Relaxed structures: In0.5Al0.5As0.3125P0.6875/GaAs on GaAs(001)

Each layer is strained to the substrate's lattice, and an alloy is one quasirandom cell.

A superlattice of the two layers (Al14As33Ga24In10P15), relaxed in r2SCAN:
96
Lattice="7.9917 0 0 0 7.9917 0 0 0 34.3772" pbc="T T T"
Al 0.014 4.019 0.735
Al 3.988 4.009 0.711
Al 4.021 7.971 0.678
In 7.982 7.961 0.733
P 5.984 4.089 2.018
P 2.015 4.003 2.093
P 5.869 7.883 2.121
As 2.134 7.982 2.217
In 5.95 2.014 3.502
Al 2.039 2.072 3.508
Al 2.075 5.914 3.543
Al 5.912 5.959 3.491
As 7.977 5.993 4.815
As 0.104 1.985 4.949
P 4.009 5.879 4.943
As 3.888 2.099 5.076
In 7.983 4.034 6.51
Al 4.015 4.071 6.477
In 0.041 7.938 6.545
In 3.964 7.91 6.506
P 5.879 4.011 7.898
P 5.987 -0.001 8.015
As 2.121 4.121 8.01
P 2.012 7.88 8.135
In 2.035 2.004 9.536
In 5.946 2.046 9.494
Al 2.029 6.003 9.549
In 5.954 5.96 9.505
P 0.094 5.874 10.891
P 7.974 2.118 11.01
P 3.894 5.993 11.016
P 4.007 2.005 11.131
In 7.984 7.951 12.346
Al 0.026 4.041 12.385
Al 3.967 4.032 12.393
Al 4.006 7.961 12.367
P 5.989 4.128 13.663
P 2 4.015 13.783
P 5.893 7.867 13.761
As 2.095 7.988 13.879
In 5.974 2.025 15.1
Al 2.01 2.07 15.174
Al 2.05 5.934 15.219
Al 5.929 5.97 15.167
As 0.073 2.012 16.639
P 4.002 5.965 16.592
As 7.975 5.98 16.558
As 3.915 2.024 16.671
Ga 0 4.018 18.03
Ga 3.994 4.058 18.023
Ga 3.983 7.93 17.975
Ga 0.01 7.969 18.001
As 1.999 4.023 19.445
As 5.99 4.008 19.436
As 2.003 7.964 19.426
As 5.986 7.98 19.401
Ga 2.005 1.995 20.825
Ga 5.984 1.991 20.828
Ga 1.995 5.997 20.875
Ga 5.995 6.001 20.851
As -0.001 1.995 22.243
As 3.995 1.995 22.259
As 4.001 5.997 22.275
As 7.985 5.998 22.276
Ga 3.997 0.003 23.687
Ga 7.99 0.007 23.681
Ga 3.998 3.993 23.684
Ga 7.99 3.99 23.678
As 1.995 0.002 25.1
As 5.997 0.003 25.102
As 1.996 3.994 25.103
As 5.996 3.993 25.106
Ga 1.996 1.994 26.523
Ga 5.996 1.995 26.524
Ga 1.996 5.997 26.522
Ga 5.997 5.997 26.523
As 0 1.993 27.946
As 3.997 1.987 27.935
As 3.996 6.003 27.939
As 0.001 5.997 27.95
Ga 3.996 3.991 29.333
Ga 4 0.003 29.377
Ga 7.99 0.002 29.379
Ga 0.002 3.992 29.362
As 1.999 0.009 30.797
As 5.995 0.002 30.808
As 2.015 3.984 30.761
As 5.98 3.991 30.757
Ga 2.012 2.012 32.22
Ga 5.985 2.02 32.211
Ga 2.016 5.978 32.175
Ga 5.979 5.968 32.197
As 7.99 2.091 33.616
As 0.014 5.891 33.561
As 3.984 5.981 33.63
As 4.004 2.003 33.667
